Relaxed point defects in In2ZnSnN4 (I-42m)

Each is one defect in a periodic cell, named by the atoms that it adds and removes. Nearby atoms may have rearranged, and its site needn't be the most stable one. Unless it was free, the lattice is the bulk crystal's, which may come from another functional.

One interstitial N atom (In16N33Sn8Zn8, charge -3), loosely relaxed in r2SCAN:
65
Lattice="-9.7498 0 0 0 -9.7498 0 -4.8749 -4.8749 9.7858" pbc="T T T"
Zn -4.875 -9.751 0.021
Sn -2.436 -7.315 0.019
Zn -9.746 -4.881 0.019
Sn -7.313 -2.438 0.019
Sn -2.434 -2.437 0.236
N -3.906 -3.895 0.889
N -0.978 -0.965 0.895
N -6.137 -6.14 1.149
N -3.639 -8.556 1.178
N -8.482 -8.485 1.151
N -1.236 -6.07 1.175
N -8.556 -3.64 1.176
N -6.07 -1.237 1.177
In -2.402 -9.91 2.433
In -7.317 -9.767 2.437
In -9.764 -7.319 2.434
In -4.86 -7.309 2.437
In -7.305 -4.862 2.434
In -2.473 -4.723 2.434
In -4.716 -2.474 2.432
N -2.427 -2.452 2.386
In -9.905 -2.403 2.434
N -8.546 -10.979 3.736
N -10.978 -8.548 3.733
N -6.17 -8.456 3.719
N -8.454 -6.171 3.717
N -3.648 -6.082 3.737
N -6.078 -3.648 3.733
N -3.835 -10.792 3.9
N -10.792 -3.837 3.906
Zn -2.433 -2.443 4.701
Sn -9.73 -9.731 4.897
Zn -7.311 -7.314 4.938
Zn -2.435 -7.315 4.884
Sn -4.893 -4.894 4.896
Zn -7.311 -2.439 4.883
Sn -5.009 -9.617 4.969
Sn -9.613 -5.013 4.965
N -10.978 -10.977 6.001
N -3.648 -3.648 6.001
N -6.198 -10.908 6.092
N -8.528 -8.525 6.102
N -3.718 -8.426 6.091
N -10.902 -6.195 6.089
N -6.099 -6.097 6.101
N -8.43 -3.722 6.087
In -9.746 -12.241 7.243
In -4.877 -12.138 7.245
In -12.238 -9.747 7.245
In -12.134 -4.879 7.244
In -7.35 -9.728 7.461
In -9.727 -7.352 7.464
In -4.897 -7.274 7.46
In -7.273 -4.897 7.461
N -10.953 -13.42 8.592
N -6.049 -13.306 8.586
N -8.571 -11.076 8.583
N -13.416 -10.959 8.591
N -11.071 -8.574 8.586
N -13.302 -6.052 8.584
N -6.108 -8.516 8.72
N -8.514 -6.109 8.718
Zn -14.469 -14.476 9.65
Zn -9.896 -9.905 9.647
Sn -12.184 -12.189 9.734

One interstitial N atom (In16N33Sn8Zn8, charge +2, atomic moments summing to 0.7 μB), loosely relaxed in r2SCAN:
65
Lattice="-9.7498 0 0 0 -9.7498 0 -4.8749 -4.8749 9.7858" pbc="T T T"
Sn -2.402 -7.3 0.006
Zn -9.73 -4.877 0.019
Sn -7.276 -2.419 0.002
Zn -4.836 -0.02 0.011
N -3.581 -3.599 1.142
N -8.566 -8.597 1.2
N -3.61 -8.554 1.152
N -6.097 -6.574 1.213
N -1.187 -6.084 1.162
N -5.937 -5.382 1.189
N -8.536 -3.624 1.155
N -6.064 -1.207 1.164
N -1.183 -1.196 1.153
In -2.406 -4.86 2.433
In -4.826 -2.415 2.436
In -7.283 -9.777 2.479
In -2.376 -9.774 2.465
In -9.738 -7.302 2.464
In -9.767 -2.389 2.466
In -4.644 -7.534 2.682
In -7.507 -4.583 2.715
N -10.958 -3.643 3.74
N -8.509 -10.979 3.767
N -3.611 -10.979 3.751
N -6.079 -8.579 3.803
N -10.942 -8.525 3.75
N -8.511 -6.09 3.771
N -3.601 -6.073 3.758
N -6.041 -3.581 3.795
Zn -12.156 -12.187 4.91
Sn -4.83 -9.803 4.943
Sn -9.725 -9.744 4.914
Zn -12.134 -7.333 4.915
Zn -7.274 -7.313 4.915
Sn -9.767 -4.857 4.923
Sn -4.847 -4.873 4.907
Zn -7.308 -12.139 4.957
N -10.955 -6.11 6.036
N -6.072 -6.09 6.048
N -10.951 -10.969 6.06
N -6.088 -10.975 6.076
N -8.498 -8.517 6.051
N -3.62 -8.535 6.054
N -8.519 -3.643 6.054
N -3.628 -3.647 6.052
In -9.736 -12.18 7.345
In -4.885 -12.203 7.319
In -12.15 -9.749 7.346
In -7.267 -9.724 7.334
In -9.699 -7.27 7.31
In -4.847 -7.317 7.329
In -12.185 -4.928 7.294
In -7.289 -4.864 7.33
N -10.934 -13.47 8.607
N -6.068 -13.41 8.643
N -13.4 -10.967 8.634
N -8.512 -10.949 8.634
N -10.927 -8.495 8.602
N -6.041 -8.536 8.639
N -13.391 -6.092 8.635
N -8.501 -6.072 8.629
Zn -9.468 -9.467 9.54
Sn -12.38 -12.441 9.61
Sn -7.239 -7.269 9.758
Zn -4.887 -4.914 9.771

One interstitial N atom (In16N33Sn8Zn8, charge -2, atomic moments summing to 0.8 μB), relaxed in r2SCAN:
65
Lattice="-9.7498 0 0 0 -9.7498 0 -4.8749 -4.8749 9.7858" pbc="T T T"
Zn -4.878 -9.748 0.019
Sn -2.436 -7.313 0.024
Zn -9.744 -4.882 0.018
Sn -7.311 -2.44 0.024
Sn -2.437 -2.441 0.116
N -3.907 -3.895 0.947
N -0.981 -0.969 0.943
N -3.648 -8.55 1.175
N -8.486 -8.487 1.167
N -6.14 -6.142 1.169
N -1.227 -6.073 1.175
N -8.552 -3.649 1.174
N -6.075 -1.227 1.176
N -2.422 -2.445 2.165
In -2.413 -9.873 2.423
In -9.762 -7.316 2.449
In -7.308 -4.863 2.449
In -2.461 -4.754 2.426
In -4.751 -2.462 2.424
In -9.869 -2.414 2.425
In -7.315 -9.764 2.451
In -4.86 -7.31 2.452
N -8.545 -10.983 3.739
N -10.981 -8.548 3.735
N -6.142 -8.483 3.736
N -8.48 -6.144 3.735
N -3.642 -6.08 3.74
N -6.078 -3.644 3.737
N -3.767 -10.859 3.88
N -10.857 -3.768 3.887
Zn -2.435 -2.439 4.804
Sn -9.739 -9.74 4.896
Zn -7.312 -7.314 4.926
Zn -2.434 -7.313 4.884
Sn -4.885 -4.886 4.897
Zn -7.311 -2.441 4.884
Sn -4.961 -9.664 4.952
Sn -9.659 -4.966 4.952
N -10.97 -10.97 6.032
N -3.654 -3.654 6.033
N -6.17 -10.929 6.08
N -8.53 -8.529 6.086
N -3.695 -8.454 6.079
N -10.924 -6.169 6.08
N -6.096 -6.095 6.087
N -8.456 -3.701 6.08
In -9.742 -12.228 7.277
In -4.88 -12.15 7.278
In -12.225 -9.744 7.278
In -12.146 -4.883 7.277
In -7.344 -9.741 7.42
In -9.74 -7.347 7.425
In -4.884 -7.282 7.421
In -7.279 -4.886 7.425
N -10.957 -13.418 8.607
N -6.058 -13.334 8.609
N -13.414 -10.961 8.606
N -8.563 -11.043 8.605
N -11.039 -8.568 8.61
N -13.331 -6.063 8.605
N -6.096 -8.53 8.683
N -8.528 -6.099 8.682
Zn -14.465 -14.472 9.678
Zn -9.904 -9.911 9.682
Sn -12.186 -12.19 9.754

One interstitial Zn atom (In16N32Sn8Zn9, charge +2), relaxed in r2SCAN:
65
Lattice="-9.7498 0 0 0 -9.7498 0 -4.8749 -4.8749 9.7858" pbc="T T T"
N -1.309 -6.113 1.139
N -3.567 -3.638 1.137
N -3.705 -8.607 1.188
N -8.533 -8.517 1.159
N -6.102 -6.098 1.162
N -8.525 -3.654 1.161
N -6.092 -1.235 1.158
N -1.169 -1.143 1.187
In -7.312 -9.752 2.445
In -9.742 -2.437 2.45
In -2.437 -9.751 2.505
In -9.746 -7.305 2.451
In -4.882 -7.315 2.451
In -7.314 -4.877 2.46
In -4.877 -2.446 2.451
In -2.439 -4.877 2.67
N -8.527 -10.968 3.733
N -3.635 -11.01 3.741
N -10.987 -8.495 3.738
N -6.095 -8.536 3.732
N -8.536 -6.088 3.733
N -6.088 -3.666 3.73
N -3.688 -6.133 3.789
N -10.935 -3.623 3.784
Zn -12.184 -12.187 4.927
Sn -4.851 -9.756 4.859
Sn -9.771 -9.748 4.859
Zn -12.186 -7.317 4.926
Zn -7.312 -7.311 4.854
Sn -9.726 -4.872 4.919
Sn -4.897 -4.88 4.918
Zn -7.31 -2.443 4.854
N -10.961 -10.96 6.049
N -6.059 -11.003 5.995
N -8.567 -8.496 5.994
N -3.663 -8.539 6.047
N -10.971 -6.088 6.048
N -6.113 -6.13 6.042
N -3.655 -3.662 6.047
N -8.513 -3.62 6.042
In -7.313 -9.75 7.11
In -9.753 -12.182 7.329
In -4.867 -12.192 7.329
In -12.186 -9.75 7.317
In -9.757 -7.312 7.329
In -4.871 -7.321 7.326
In -12.186 -4.875 7.335
In -7.311 -4.875 7.278
N -6.041 -13.483 8.597
N -10.964 -13.393 8.624
N -13.398 -10.974 8.615
N -8.445 -10.986 8.646
N -10.975 -8.528 8.618
N -6.181 -8.513 8.642
N -13.409 -6.11 8.621
N -8.583 -6.017 8.592
Sn -7.312 -12.424 9.784
Sn -12.187 -12.195 9.782
Zn -9.91 -9.755 9.777
Zn -14.461 -9.746 9.772
Zn -7.31 -9.748 9.784
Sn -12.187 -7.308 9.783
Sn -7.313 -7.073 9.782
Zn -14.557 -4.877 9.783
Zn -9.814 -4.877 9.784

One interstitial Sn atom (In16N32Sn9Zn8, charge +4), loosely relaxed in r2SCAN:
65
Lattice="-9.7498 0 0 0 -9.7498 0 -4.8749 -4.8749 9.7858" pbc="T T T"
Zn -4.904 -9.742 0.011
Zn -0.136 -9.739 0.014
Zn -7.071 -4.861 0.018
Sn -0.172 -4.868 0.01
Sn -2.532 -2.361 0.027
Sn -7.381 -7.554 0.061
N -8.523 -3.693 1.096
N -8.676 -8.597 1.213
N -3.725 -8.534 1.177
N -6.24 -6.154 1.199
N -1.316 -6.094 1.186
N -3.695 -3.618 1.188
N -1.262 -1.229 1.174
N -6.148 -1.148 1.189
In -2.505 -9.764 2.471
In -7.388 -9.745 2.525
In -9.832 -7.345 2.517
In -4.91 -7.326 2.491
In -2.534 -4.834 2.529
In -9.81 -2.412 2.497
In -4.965 -2.423 2.462
In -7.372 -4.927 2.707
N -3.733 -10.973 3.739
N -6.184 -8.492 3.75
N -11.017 -3.644 3.743
N -8.573 -10.998 3.769
N -11.066 -8.539 3.762
N -8.657 -6.129 3.81
N -3.728 -6.079 3.754
N -6.154 -3.618 3.78
Zn -7.382 -12.186 4.942
Sn -9.807 -9.754 4.881
Sn -4.967 -9.747 4.861
Zn -7.384 -7.316 4.925
Zn -2.509 -7.292 4.876
Sn -9.846 -4.861 4.943
Sn -4.931 -4.855 4.919
Zn -2.508 -2.424 4.862
N -11.029 -10.988 6.023
N -8.607 -8.528 6.049
N -3.784 -8.477 5.999
N -6.193 -6.063 6.038
N -3.702 -3.612 6.037
N -6.142 -10.961 6.061
N -11.063 -6.116 6.056
N -8.612 -3.635 6.066
In -12.246 -9.684 7.103
In -9.84 -12.183 7.343
In -4.938 -12.199 7.307
In -7.408 -9.769 7.272
In -9.784 -7.28 7.311
In -4.961 -7.258 7.285
In -12.261 -4.86 7.281
In -7.38 -4.842 7.334
N -11.018 -13.459 8.62
N -6.136 -13.377 8.635
N -8.571 -10.983 8.615
N -11.116 -8.453 8.608
N -6.19 -8.512 8.622
N -8.602 -6.071 8.628
N -13.56 -6.001 8.589
N -13.401 -10.917 8.706
Sn -12.26 -7.043 9.74
Sn -7.409 -12.242 9.776
Zn -9.501 -9.729 9.785

One interstitial Sn atom (In16N32Sn9Zn8, charge +2), loosely relaxed in r2SCAN:
65
Lattice="-9.7498 0 0 0 -9.7498 0 -4.8749 -4.8749 9.7858" pbc="T T T"
Sn -2.413 -7.339 0.028
Sn -7.311 -2.441 0.027
Zn -9.737 -0.014 0.001
N -8.554 -8.578 1.142
N -3.626 -8.608 1.137
N -1.145 -6.125 1.137
N -8.586 -3.651 1.133
N -6.1 -1.167 1.133
N -1.172 -1.196 1.144
N -6.323 -6.353 1.45
N -3.393 -3.422 1.458
Sn -4.871 -4.874 1.81
In -7.364 -9.755 2.451
In -2.362 -9.771 2.455
In -4.892 -7.663 2.521
In -9.73 -7.389 2.453
In -7.65 -4.921 2.516
In -2.083 -4.858 2.524
In -9.745 -2.387 2.453
In -4.833 -2.101 2.52
N -3.813 -5.937 3.411
N -5.945 -3.809 3.43
N -8.518 -10.981 3.762
N -6.156 -8.64 3.849
N -10.955 -8.545 3.762
N -3.571 -10.886 3.854
N -8.614 -6.182 3.851
N -10.86 -3.594 3.853
Zn -12.165 -12.19 4.934
Zn -7.356 -12.14 4.923
Sn -9.736 -9.765 4.926
Zn -7.31 -7.336 4.932
Sn -4.869 -4.881 4.924
Sn -4.867 -9.762 4.991
Zn -12.098 -7.402 4.954
Sn -9.734 -4.885 4.99
N -6.074 -11.057 6.046
N -3.664 -8.468 6.047
N -11.029 -6.088 6.047
N -6.084 -6.107 6.035
N -8.439 -3.675 6.044
N -3.644 -3.668 6.036
N -10.953 -10.974 6.08
N -8.524 -8.548 6.08
In -9.739 -12.258 7.288
In -12.242 -9.766 7.286
In -7.244 -9.761 7.292
In -9.733 -7.262 7.288
In -4.869 -12.235 7.367
In -4.864 -7.291 7.369
In -12.21 -4.89 7.369
In -7.266 -4.883 7.366
N -11.024 -8.479 8.533
N -10.947 -13.419 8.619
N -13.397 -10.978 8.62
N -8.46 -11.044 8.551
N -6.083 -8.554 8.621
N -8.523 -6.104 8.62
N -6.076 -13.425 8.663
N -13.398 -6.104 8.663
Zn -9.751 -9.766 9.053
Zn -4.866 -9.765 9.735
Zn -9.737 -4.886 9.735
Sn -12.227 -12.253 9.76
Sn -7.248 -7.273 9.763

One interstitial Sn atom (In16N32Sn9Zn8, charge +3, atomic moments summing to 0.7 μB), loosely relaxed in r2SCAN:
65
Lattice="-9.7498 0 0 0 -9.7498 0 -4.8749 -4.8749 9.7858" pbc="T T T"
Sn -2.408 -7.344 0.033
Sn -7.319 -2.432 0.031
Zn -9.737 -0.014 0.006
N -8.544 -8.565 1.143
N -3.627 -8.609 1.138
N -1.144 -6.125 1.138
N -8.589 -3.649 1.133
N -6.102 -1.164 1.133
N -1.185 -1.206 1.145
N -6.304 -6.326 1.433
N -3.422 -3.443 1.436
Sn -4.876 -4.871 1.811
In -7.365 -9.754 2.454
In -2.362 -9.77 2.457
In -4.887 -7.669 2.524
In -9.731 -7.389 2.456
In -7.659 -4.912 2.522
In -2.083 -4.864 2.525
In -9.747 -2.386 2.455
In -4.84 -2.095 2.524
N -3.819 -5.933 3.395
N -5.943 -3.811 3.417
N -8.519 -10.981 3.759
N -10.95 -8.551 3.762
N -6.155 -8.636 3.847
N -10.866 -3.596 3.849
N -3.569 -10.89 3.852
N -8.611 -6.183 3.851
Zn -12.163 -12.189 4.94
Zn -7.367 -12.128 4.936
Sn -9.733 -9.768 4.929
Zn -7.31 -7.338 4.936
Sn -4.868 -4.883 4.919
Sn -4.863 -9.762 4.988
Zn -12.075 -7.425 4.976
Sn -9.736 -4.886 4.988
N -6.07 -11.054 6.046
N -6.081 -6.105 6.031
N -8.442 -3.678 6.044
N -3.647 -3.67 6.032
N -10.95 -10.975 6.088
N -8.525 -8.55 6.086
N -3.662 -8.472 6.051
N -11.027 -6.089 6.05
In -9.738 -12.265 7.291
In -12.243 -9.769 7.293
In -7.237 -9.761 7.293
In -9.731 -7.259 7.293
In -4.868 -12.238 7.367
In -4.863 -7.288 7.369
In -12.213 -4.889 7.368
In -7.262 -4.883 7.366
N -11.025 -8.476 8.55
N -10.948 -13.421 8.62
N -13.4 -10.977 8.62
N -8.458 -11.044 8.56
N -6.08 -8.552 8.621
N -8.523 -6.101 8.62
N -6.074 -13.426 8.666
N -13.401 -6.099 8.663
Zn -9.744 -9.761 9.006
Zn -4.865 -9.765 9.736
Zn -9.738 -4.888 9.735
Sn -12.223 -12.248 9.752
Sn -7.252 -7.277 9.753

One interstitial In atom (In17N32Sn8Zn8, charge +3), loosely relaxed in r2SCAN:
65
Lattice="-9.7498 0 0 0 -9.7498 0 -4.8749 -4.8749 9.7858" pbc="T T T"
Zn -4.9 -9.742 0.012
Zn -0.13 -9.739 0.013
Sn -7.368 -7.55 0.032
Sn -2.536 -7.357 0.006
Zn -7.191 -4.858 0.019
Zn -4.691 -4.859 0.004
In -0.207 -4.865 0.006
Sn -2.535 -2.371 0.014
N -8.476 -3.643 1.141
N -8.656 -8.594 1.206
N -3.74 -8.537 1.179
N -6.23 -6.133 1.178
N -1.352 -6.133 1.221
N -3.706 -3.622 1.182
N -1.271 -1.226 1.172
N -6.129 -1.137 1.196
In -2.508 -9.758 2.469
In -7.379 -9.741 2.524
In -9.831 -7.338 2.498
In -4.921 -7.317 2.488
In -2.534 -4.849 2.512
In -9.806 -2.419 2.481
In -4.952 -2.419 2.466
In -7.365 -4.899 2.701
N -3.727 -10.967 3.749
N -11.021 -3.648 3.735
N -8.57 -10.997 3.762
N -11.057 -8.54 3.758
N -6.18 -8.491 3.759
N -8.644 -6.126 3.799
N -3.736 -6.078 3.759
N -6.137 -3.611 3.792
Zn -7.377 -12.18 4.942
Sn -9.804 -9.755 4.871
Sn -4.964 -9.745 4.874
Zn -7.383 -7.311 4.931
Zn -2.508 -7.298 4.869
Sn -9.842 -4.863 4.931
Sn -4.928 -4.854 4.928
Zn -2.503 -2.429 4.864
N -11.012 -10.995 6.012
N -8.615 -8.529 6.043
N -3.769 -8.482 6.008
N -11.059 -6.115 6.045
N -6.186 -6.063 6.043
N -3.701 -3.612 6.044
N -6.144 -10.958 6.071
N -8.604 -3.642 6.057
In -12.24 -9.711 7.111
In -9.827 -12.188 7.339
In -4.933 -12.191 7.327
In -7.408 -9.755 7.29
In -9.795 -7.288 7.314
In -4.958 -7.267 7.301
In -12.254 -4.862 7.282
In -7.382 -4.85 7.338
N -10.996 -13.474 8.612
N -6.147 -13.381 8.639
N -8.582 -10.979 8.622
N -11.106 -8.472 8.625
N -6.229 -8.467 8.582
N -8.617 -6.069 8.627
N -13.54 -6.005 8.596
N -13.353 -10.964 8.663
Sn -12.247 -7.05 9.763

N in place of one Zn atom (In16N33Sn8Zn7, charge +1), loosely relaxed in r2SCAN:
64
Lattice="-9.7498 0 0 0 -9.7498 0 -4.8749 -4.8749 9.7858" pbc="T T T"
Zn -4.91 -9.75 0.009
Sn -7.305 -7.301 0.012
Zn -9.75 -4.908 0.012
N -0.347 -0.32 0.296
N -1.052 -1.001 0.904
N -6.057 -6.055 1.145
N -3.681 -8.531 1.154
N -1.236 -6.081 1.163
N -8.534 -3.674 1.153
N -3.652 -3.645 1.199
N -6.089 -1.228 1.163
N -8.393 -8.38 1.314
In -7.292 -9.734 2.438
In -9.741 -7.283 2.445
In -4.915 -7.285 2.464
In -7.288 -4.916 2.462
In -2.436 -4.892 2.467
In -4.9 -2.433 2.467
In -2.596 -9.554 2.628
In -9.551 -2.59 2.626
N -3.643 -10.993 3.746
N -10.986 -3.64 3.745
N -8.496 -10.945 3.766
N -10.949 -8.499 3.761
N -6.073 -8.536 3.764
N -8.536 -6.073 3.769
N -3.657 -6.095 3.753
N -6.099 -3.659 3.751
Zn -12.182 -12.184 4.925
Sn -9.752 -9.751 4.907
Sn -4.886 -9.761 4.922
Zn -7.312 -7.314 4.879
Zn -2.456 -7.282 4.929
Sn -9.759 -4.882 4.925
Sn -4.871 -4.87 4.918
Zn -7.282 -2.456 4.929
N -3.641 -8.551 6.034
N -8.529 -8.524 6.043
N -6.108 -6.104 6.042
N -8.552 -3.634 6.04
N -10.973 -10.968 6.051
N -6.076 -10.998 6.054
N -11.002 -6.071 6.05
N -3.646 -3.642 6.055
In -7.33 -9.806 7.293
In -9.813 -7.329 7.29
In -4.869 -7.318 7.311
In -7.319 -4.871 7.312
In -9.756 -12.186 7.353
In -4.863 -12.219 7.388
In -12.188 -9.753 7.352
In -12.219 -4.862 7.386
N -6.23 -13.323 8.544
N -13.313 -6.236 8.531
N -10.959 -13.406 8.649
N -13.408 -10.955 8.646
N -8.557 -10.935 8.641
N -10.933 -8.558 8.644
N -6.083 -8.57 8.615
N -8.578 -6.082 8.607
Sn -7.501 -7.494 9.586
Sn -7.331 -12.167 9.784
Zn -9.77 -9.773 9.767
Sn -12.167 -7.329 9.78

N in place of one Zn atom (In16N33Sn8Zn7, charge +3), loosely relaxed in r2SCAN:
64
Lattice="-9.7498 0 0 0 -9.7498 0 -4.8749 -4.8749 9.7858" pbc="T T T"
Zn -4.856 -4.858 0.041
Zn -0.013 -4.911 0.007
Zn -4.912 -0.013 0.003
Sn -2.435 -7.371 0.104
Sn -7.301 -7.3 0.071
Sn -7.368 -2.434 0.109
N -0.997 -0.997 0.738
N -3.693 -8.577 1.171
N -1.204 -6.126 1.161
N -6.035 -6.033 1.16
N -8.577 -3.692 1.174
N -3.606 -3.601 1.151
N -6.125 -1.198 1.164
N -8.418 -8.415 1.304
In -2.422 -4.871 2.439
In -4.874 -2.419 2.441
In -7.305 -9.708 2.491
In -2.41 -9.677 2.453
In -9.71 -7.304 2.491
In -4.897 -7.307 2.483
In -7.308 -4.899 2.485
In -9.677 -2.407 2.453
N -3.595 -10.966 3.699
N -3.628 -6.092 3.728
N -10.971 -3.594 3.695
N -6.094 -3.629 3.728
N -8.522 -10.956 3.768
N -10.962 -8.522 3.764
N -6.059 -8.535 3.813
N -8.544 -6.059 3.816
Sn -4.863 -4.862 4.848
Zn -12.165 -12.165 4.879
Sn -9.763 -9.761 4.928
Sn -4.83 -9.777 4.913
Zn -7.34 -7.338 4.887
Zn -2.443 -7.292 4.897
Sn -9.783 -4.825 4.913
Zn -7.292 -2.44 4.894
N -6.086 -6.082 6.012
N -3.657 -3.646 6.014
N -10.985 -10.977 6.089
N -6.052 -11.031 6.091
N -8.543 -8.534 6.087
N -3.621 -8.518 6.083
N -11.043 -6.044 6.09
N -8.526 -3.614 6.078
In -7.375 -4.955 7.248
In -7.317 -9.805 7.323
In -4.962 -7.371 7.252
In -9.812 -7.31 7.32
In -9.77 -12.194 7.382
In -4.794 -12.232 7.365
In -12.198 -9.767 7.386
In -12.234 -4.784 7.362
N -6.079 -8.563 8.614
N -8.567 -6.075 8.607
N -10.995 -13.425 8.671
N -13.426 -10.993 8.67
N -8.47 -11.04 8.663
N -11.04 -8.465 8.664
N -5.83 -13.908 8.862
N -13.904 -5.818 8.866
N -5.246 -5.248 9.45
Sn -7.347 -7.339 9.668

N in place of one Zn atom (In16N33Sn8Zn7, charge -1), loosely relaxed in r2SCAN:
64
Lattice="-9.7498 0 0 0 -9.7498 0 -4.8749 -4.8749 9.7858" pbc="T T T"
Zn -4.849 -9.713 0.017
Zn -4.911 -4.854 0.012
Sn -2.493 -2.46 0.033
Sn -7.185 -2.49 0.106
Sn -7.4 -7.267 0.173
N -8.907 -9.65 0.715
N -1.208 -6.06 1.145
N -3.674 -8.47 1.164
N -6.072 -5.991 1.184
N -3.706 -3.722 1.166
N -8.516 -3.634 1.192
N -5.956 -1.249 1.201
N -1.467 -1.424 1.375
In -9.64 -7.34 2.272
In -7.276 -9.811 2.392
In -2.434 -9.694 2.431
In -4.891 -7.257 2.445
In -2.427 -4.87 2.459
In -7.293 -4.838 2.511
In -9.778 -2.426 2.466
In -4.764 -2.445 2.527
N -8.515 -10.954 3.736
N -10.892 -8.462 3.669
N -6.134 -8.497 3.698
N -8.535 -6.097 3.727
N -3.635 -10.895 3.804
N -3.65 -6.085 3.77
N -10.987 -3.664 3.776
N -6.074 -3.613 3.802
Zn -7.32 -12.165 4.935
Zn -12.166 -12.144 4.89
Sn -9.73 -9.708 4.87
Sn -4.894 -9.689 4.892
Zn -12.155 -7.288 4.871
Zn -7.327 -7.291 4.878
Sn -9.759 -4.886 4.883
Sn -4.856 -4.856 4.935
N -10.951 -10.928 6.034
N -6.099 -10.905 6.034
N -8.52 -8.497 6.044
N -3.642 -8.473 6.048
N -8.586 -3.648 6.047
N -10.977 -6.087 6.069
N -6.099 -6.075 6.071
N -3.643 -3.615 6.079
In -12.187 -9.742 7.329
In -7.324 -9.742 7.346
In -9.74 -7.3 7.341
In -4.892 -7.299 7.345
In -12.115 -4.783 7.326
In -9.765 -12.151 7.373
In -4.88 -12.134 7.359
In -7.321 -4.839 7.367
N -6.329 -13.132 8.435
N -13.389 -10.928 8.646
N -8.61 -10.866 8.64
N -10.968 -8.522 8.608
N -6.093 -8.506 8.641
N -8.547 -6.08 8.638
N -11.008 -13.349 8.722
N -13.273 -6.131 8.671
N -14.097 -5.21 9.408
Sn -7.365 -12.102 9.773
Zn -14.612 -9.716 9.78

N in place of one Zn atom (In16N33Sn8Zn7, charge +2, atomic moments summing to 0.8 μB), loosely relaxed in r2SCAN:
64
Lattice="-9.7498 0 0 0 -9.7498 0 -4.8749 -4.8749 9.7858" pbc="T T T"
Zn -4.854 -4.859 0.033
Zn -0.017 -4.903 0.003
Zn -4.903 -0.015 0.003
Sn -2.392 -7.393 0.092
Sn -7.306 -7.305 0.083
Sn -7.385 -2.393 0.089
N -1.031 -1.021 0.753
N -3.614 -3.609 1.139
N -3.676 -8.575 1.167
N -1.2 -6.121 1.17
N -6.04 -6.04 1.169
N -8.576 -3.673 1.163
N -6.119 -1.193 1.172
N -8.438 -8.44 1.296
In -2.38 -9.702 2.424
In -2.421 -4.866 2.432
In -9.697 -2.38 2.423
In -4.867 -2.42 2.434
In -7.302 -9.706 2.501
In -9.71 -7.305 2.495
In -4.881 -7.316 2.478
In -7.319 -4.883 2.474
N -3.587 -10.966 3.693
N -3.63 -6.085 3.725
N -10.967 -3.586 3.689
N -6.089 -3.631 3.721
N -8.525 -10.961 3.767
N -10.968 -8.523 3.765
N -6.053 -8.538 3.815
N -8.548 -6.056 3.81
Zn -12.169 -12.171 4.896
Sn -9.767 -9.762 4.926
Sn -4.821 -9.785 4.917
Zn -7.339 -7.331 4.901
Zn -2.447 -7.295 4.899
Sn -4.869 -4.866 4.857
Sn -9.787 -4.822 4.916
Zn -7.298 -2.447 4.894
N -6.103 -6.082 6.003
N -3.656 -3.651 6.023
N -10.984 -10.973 6.098
N -6.044 -11.048 6.091
N -8.544 -8.543 6.086
N -3.632 -8.515 6.086
N -11.053 -6.04 6.095
N -8.527 -3.621 6.076
In -7.315 -9.821 7.322
In -4.97 -7.354 7.27
In -9.805 -7.3 7.319
In -7.341 -4.924 7.282
In -4.797 -12.251 7.397
In -9.772 -12.207 7.386
In -12.203 -9.756 7.392
In -12.266 -4.805 7.399
N -6.095 -8.583 8.603
N -8.568 -6.076 8.599
N -10.998 -13.421 8.676
N -8.462 -11.062 8.666
N -13.414 -10.988 8.676
N -11.04 -8.454 8.668
N -5.844 -13.836 8.848
N -13.898 -5.866 8.797
N -5.216 -5.21 9.48
Sn -7.338 -7.335 9.666

N in place of one Sn atom (In16N33Sn7Zn8, charge +1), loosely relaxed in r2SCAN:
64
Lattice="-9.7498 0 0 0 -9.7498 0 -4.8749 -4.8749 9.7858" pbc="T T T"
Zn -4.911 -9.699 0.026
Zn -9.711 -4.899 0.031
Sn -7.327 -2.429 0.001
N -8.541 -8.529 1.123
N -1.223 -1.211 1.148
N -3.646 -8.516 1.203
N -1.18 -6.182 1.224
N -6.093 -6.085 1.172
N -3.675 -3.668 1.17
N -8.525 -3.627 1.217
N -6.196 -1.167 1.23
In -2.472 -9.806 2.433
In -2.446 -4.916 2.428
In -9.824 -2.459 2.442
In -4.92 -2.437 2.423
In -9.721 -7.445 2.549
In -4.905 -7.319 2.473
In -7.326 -4.902 2.474
In -7.452 -9.703 2.55
N -3.682 -10.983 3.736
N -10.989 -3.677 3.743
N -6.135 -8.538 3.754
N -8.541 -6.135 3.755
N -3.633 -6.133 3.762
N -6.108 -3.652 3.755
N -9.044 -10.684 3.958
N -10.755 -8.986 3.974
N -10.128 -10.086 4.531
Zn -2.492 -2.481 4.783
Sn -4.921 -9.767 4.89
Sn -9.77 -4.921 4.891
Sn -4.835 -4.856 4.913
Zn -12.246 -7.304 5.031
Zn -7.303 -7.296 4.976
Zn -7.239 -2.551 5.053
N -10.729 -10.695 5.629
N -3.708 -8.543 6.04
N -8.546 -3.698 6.037
N -3.605 -3.601 6.049
N -6.115 -10.988 6.058
N -8.389 -8.38 6.143
N -10.99 -6.118 6.057
N -6.049 -6.042 6.075
In -9.689 -12.088 7.205
In -12.106 -9.678 7.224
In -7.342 -9.694 7.314
In -9.696 -7.339 7.322
In -4.859 -12.168 7.358
In -4.911 -7.326 7.374
In -12.167 -4.859 7.353
In -7.333 -4.908 7.377
N -6.092 -13.4 8.623
N -10.925 -13.315 8.555
N -8.535 -10.956 8.62
N -13.327 -10.915 8.562
N -10.966 -8.528 8.632
N -13.405 -6.081 8.62
N -6.056 -8.568 8.708
N -8.58 -6.05 8.712
Sn -12.169 -12.161 9.769
Sn -7.316 -12.191 9.782
Zn -9.761 -9.756 9.78
Sn -7.333 -7.328 9.777
Zn -4.879 -4.873 9.762
